Relaxed structures: Pm-3m VTc(110) on P42/mnm ZnF2(110)

3 cells of VTc(110) on 2 of ZnF2(110), with [001] along [001]; the film is strained by +4.3% and +4.0% in the plane and −3.1% along its normal. The learned potential PET-MAD placed the film on the substrate, for up to three pairs of terminations. DFT then relaxed up to 6 Å on each side of the interface, with the rest of the substrate held and the rest of the film rigid, and the same atoms of each slab alone.

The interface (48 F, 18 Tc, 18 V and 24 Zn atoms), relaxed in r2SCAN+rVV10:
108
Lattice="3.132 0 0 0 13.2454 0 0 0 44.8" pbc="T T F"
F 0.002 -0.001 7.085
F 0.002 6.622 7.085
Zn 1.568 0.003 8.222
F 1.57 2.089 8.241
Zn 1.568 6.626 8.222
F 1.57 8.712 8.241
F 1.568 4.542 8.253
F 1.568 11.164 8.253
Zn 0.004 3.315 8.456
Zn 0.004 9.938 8.456
F 3.132 0.009 9.656
F 3.132 6.632 9.656
F 0.001 3.308 10.42
F 0.001 9.93 10.42
Zn 0.001 0 11.653
F 1.568 1.308 11.701
Zn 1.567 3.31 11.734
F 1.568 5.313 11.697
Zn 0.001 6.622 11.653
F 1.568 7.931 11.701
Zn 1.567 9.933 11.734
F 1.568 11.936 11.697
F 0 3.311 13
F 0 9.934 13
F 0 0 13.699
F 0 6.623 13.699
Zn 1.566 0 15.005
F 1.566 2.005 15.005
Zn 0 3.311 15.005
F 1.566 4.617 15.005
Zn 1.566 6.623 15.005
F 1.566 8.628 15.005
Zn 0 9.934 15.005
F 1.566 11.24 15.005
F 0 0 16.311
F 0 6.623 16.311
F 0 3.311 17.01
F 0 9.934 17.01
Zn 0 0 18.317
F 1.566 1.306 18.317
Zn 1.566 3.311 18.317
F 1.566 5.317 18.317
Zn 0 6.623 18.317
F 1.566 7.929 18.317
Zn 1.566 9.934 18.317
F 1.566 11.94 18.317
F 0 3.311 19.622
F 0 9.934 19.622
F 0 0 20.322
F 0 6.623 20.322
Zn 3.123 3.301 21.537
F 1.552 4.601 21.522
Zn 0.006 9.932 21.563
F 1.577 11.234 21.552
F 1.563 1.981 21.676
Zn 1.534 6.599 21.71
F 1.565 8.631 21.692
Zn 1.607 13.223 21.73
F 3.08 6.492 23.012
F 0.071 13.109 23.083
F 3.106 3.559 23.481
F 0.001 10.235 23.545
F 1.673 1.458 24.506
F 1.493 8.031 24.512
Zn 1.532 3.41 24.633
Zn 1.549 9.994 24.698
F 1.445 5.303 25.117
Zn 0.179 0.296 25.234
Zn 2.999 6.807 25.182
F 1.784 11.864 25.401
F 3.07 3.176 26.054
F 3.028 9.495 26.064
V 2.048 12.691 27.561
Tc 0.56 1.54 27.68
Tc 0.928 6.15 27.652
V 2.509 8.195 27.675
V 2.448 3.961 27.827
Tc 0.62 10.581 27.88
V 2.271 1.613 29.626
Tc 0.786 3.875 29.68
V 2.392 6.103 29.718
Tc 0.804 8.26 29.678
V 2.29 10.513 29.708
Tc 0.691 12.715 29.7
Tc 0.723 1.672 31.732
Tc 0.791 6.07 31.742
V 2.276 12.71 31.744
V 2.347 3.859 31.761
V 2.359 8.29 31.751
Tc 0.733 10.491 31.764
V 2.327 1.663 33.794
Tc 0.762 3.871 33.797
V 2.327 6.079 33.794
Tc 0.762 8.286 33.797
V 2.327 10.494 33.794
Tc 0.762 12.701 33.797
Tc 0.763 1.661 35.846
Tc 0.763 6.077 35.846
Tc 0.763 10.492 35.846
V 2.332 3.869 35.891
V 2.332 8.284 35.891
V 2.332 12.7 35.891
V 2.332 1.661 37.798
Tc 0.766 3.87 37.798
V 2.332 6.077 37.798
Tc 0.766 8.285 37.798
V 2.332 10.492 37.798
Tc 0.766 12.7 37.798

The strained slab of Pm-3m VTc(110) alone (18 Tc and 18 V atoms), relaxed in r2SCAN+rVV10:
36
Lattice="3.132 0 0 0 13.2454 0 0 0 23.04" pbc="T T F"
Tc 0.749 1.673 6.48
V 2.314 3.879 6.485
Tc 0.749 6.088 6.48
V 2.314 8.294 6.485
Tc 0.749 10.503 6.48
V 2.314 12.71 6.485
V 2.313 1.672 8.394
Tc 0.747 3.88 8.42
V 2.313 6.088 8.394
Tc 0.747 8.295 8.42
V 2.313 10.503 8.394
Tc 0.747 12.71 8.42
Tc 0.747 1.673 10.473
V 2.313 3.88 10.485
Tc 0.747 6.088 10.473
V 2.313 8.295 10.485
Tc 0.747 10.503 10.473
V 2.313 12.71 10.485
V 2.311 1.673 12.527
Tc 0.747 3.88 12.531
V 2.311 6.088 12.527
Tc 0.747 8.295 12.531
V 2.311 10.503 12.527
Tc 0.747 12.71 12.531
Tc 0.748 1.671 14.58
V 2.317 3.878 14.625
Tc 0.748 6.086 14.58
V 2.317 8.294 14.625
Tc 0.748 10.501 14.58
V 2.317 12.709 14.625
V 2.317 1.671 16.532
Tc 0.751 3.879 16.532
V 2.317 6.086 16.532
Tc 0.751 8.294 16.532
V 2.317 10.501 16.532
Tc 0.751 12.709 16.532
